Relaxed structures: Fm-3m Pt(110) on I4/mmm La2BiO2(103)

7 cells of Pt(110) on 2 of La2BiO2(103), with [001] along [010]; the film is strained by +3.1% and −4.3% in the plane and +0.6% along its normal. The learned potential PET-MAD placed the film on the substrate, for up to three pairs of terminations. DFT then relaxed up to 6 Å on each side of the interface, with the rest of the substrate held and the rest of the film rigid, and the same atoms of each slab alone.

The interface (Bi8La16O16Pt63), relaxed in r2SCAN+rVV10:
103
Lattice="4.0578 0 0 0 18.6501 0 0 0 38.4" pbc="T T F"
O 4.054 3.772 7.432
O 2.025 13.097 7.432
La 2.023 4.711 8.087
La 4.052 14.036 8.087
La 4.051 1.605 8.309
La 2.022 10.931 8.309
Bi 4.05 7.672 8.506
Bi 2.021 16.997 8.506
O 2.024 2.516 8.967
O 4.053 11.841 8.967
O 4.055 1.395 10.581
O 2.026 10.72 10.581
Bi 4.052 5.486 11.07
Bi 2.023 14.811 11.07
La 2.024 8.441 11.347
La 4.053 17.766 11.347
La 2.024 2.298 11.407
La 4.053 11.623 11.407
O 2.027 0.076 12.12
O 4.056 9.401 12.12
O 2.026 8.087 13.666
O 4.056 17.428 13.676
Bi 2.026 12.193 14.171
Bi 4.055 2.786 14.348
La 2.026 5.76 14.395
La 4.055 9.002 14.432
La 4.056 15.17 14.487
La 2.027 18.329 14.47
O 4.055 6.75 15.099
O 2.027 16.143 15.245
O 2.026 5.304 16.655
O 4.057 14.714 16.682
La 0 12.36 17.296
La 4.055 6.264 17.451
Bi 0 18.611 17.618
La 2.026 3.041 17.654
La 2.029 15.423 17.71
Bi 2.03 9.286 17.773
O 2.029 13.173 17.776
O 4.055 3.98 18.006
Pt 0.001 9.282 19.593
Pt 0.002 1.263 19.936
Pt 0.002 17.206 19.891
Pt 0.003 3.936 20.095
Pt 0.002 11.903 20.137
Pt 0.002 14.555 20.1
Pt 0.003 6.648 20.184
Pt 2.032 7.984 21.223
Pt 2.031 10.576 21.215
Pt 2.031 15.902 21.223
Pt 2.032 2.573 21.278
Pt 2.032 5.305 21.329
Pt 2.031 13.23 21.335
Pt 2.031 18.554 21.261
Pt 0.003 9.275 22.61
Pt 0.003 1.262 22.673
Pt 0.004 3.941 22.702
Pt 0.003 17.235 22.659
Pt 0.003 6.621 22.848
Pt 0.003 11.92 22.824
Pt 0.003 14.581 22.798
Pt 2.032 2.595 24.106
Pt 2.032 5.258 24.139
Pt 2.032 7.953 24.096
Pt 2.032 10.588 24.094
Pt 2.032 15.951 24.098
Pt 2.032 18.597 24.089
Pt 2.032 13.27 24.155
Pt 0.003 1.279 25.512
Pt 0.003 3.943 25.512
Pt 0.003 6.607 25.512
Pt 0.003 9.272 25.512
Pt 0.003 11.936 25.512
Pt 0.003 14.6 25.512
Pt 0.003 17.265 25.512
Pt 2.032 2.608 26.885
Pt 2.032 5.273 26.885
Pt 2.032 7.937 26.885
Pt 2.032 10.601 26.885
Pt 2.032 13.266 26.885
Pt 2.032 15.93 26.885
Pt 2.032 18.594 26.885
Pt 0.004 1.274 28.265
Pt 0.004 3.938 28.265
Pt 0.004 6.602 28.265
Pt 0.004 9.267 28.265
Pt 0.004 11.931 28.265
Pt 0.004 14.595 28.265
Pt 0.004 17.26 28.265
Pt 2.036 2.6 29.779
Pt 2.036 5.265 29.779
Pt 2.036 7.929 29.779
Pt 2.036 10.593 29.779
Pt 2.036 13.258 29.779
Pt 2.036 15.922 29.779
Pt 2.036 18.586 29.779
Pt 0.009 1.266 30.944
Pt 0.009 3.931 30.944
Pt 0.009 6.595 30.944
Pt 0.009 9.259 30.944
Pt 0.009 11.924 30.944
Pt 0.009 14.588 30.944
Pt 0.009 17.252 30.944

The strained slab of Fm-3m Pt(110) alone (Pt63), relaxed in r2SCAN+rVV10:
63
Lattice="4.0578 0 0 0 18.6501 0 0 0 24" pbc="T T F"
Pt 0.01 1.276 6.596
Pt 0.011 3.941 6.595
Pt 0.011 6.605 6.596
Pt 0.011 9.269 6.596
Pt 0.011 11.934 6.596
Pt 0.01 14.598 6.596
Pt 0.01 17.262 6.596
Pt 2.038 2.613 7.749
Pt 2.039 5.277 7.748
Pt 2.039 7.941 7.749
Pt 2.039 10.606 7.747
Pt 2.038 13.27 7.749
Pt 2.038 15.934 7.749
Pt 2.038 18.599 7.749
Pt 0.006 1.294 9.262
Pt 0.007 3.959 9.262
Pt 0.007 6.623 9.262
Pt 0.007 9.287 9.262
Pt 0.006 11.951 9.262
Pt 0.007 14.616 9.262
Pt 0.007 17.28 9.262
Pt 2.034 2.633 10.615
Pt 2.035 5.297 10.615
Pt 2.035 7.962 10.615
Pt 2.035 10.626 10.614
Pt 2.034 13.29 10.615
Pt 2.035 15.955 10.615
Pt 2.034 18.619 10.615
Pt 0.005 1.302 12.007
Pt 0.005 3.967 12.007
Pt 0.005 6.631 12.007
Pt 0.005 9.295 12.007
Pt 0.005 11.96 12.007
Pt 0.005 14.624 12.007
Pt 0.005 17.288 12.007
Pt 2.034 2.632 13.38
Pt 2.034 5.296 13.38
Pt 2.034 7.961 13.38
Pt 2.034 10.625 13.38
Pt 2.034 13.289 13.38
Pt 2.034 15.954 13.38
Pt 2.034 18.618 13.38
Pt 0.006 1.297 14.76
Pt 0.006 3.962 14.76
Pt 0.006 6.626 14.76
Pt 0.006 9.29 14.76
Pt 0.006 11.954 14.76
Pt 0.006 14.619 14.76
Pt 0.006 17.283 14.76
Pt 2.038 2.624 16.274
Pt 2.038 5.288 16.274
Pt 2.038 7.953 16.274
Pt 2.038 10.617 16.274
Pt 2.038 13.281 16.274
Pt 2.038 15.945 16.274
Pt 2.038 18.61 16.274
Pt 0.011 1.29 17.44
Pt 0.011 3.954 17.44
Pt 0.011 6.619 17.44
Pt 0.011 9.283 17.44
Pt 0.011 11.947 17.44
Pt 0.011 14.611 17.44
Pt 0.011 17.276 17.44
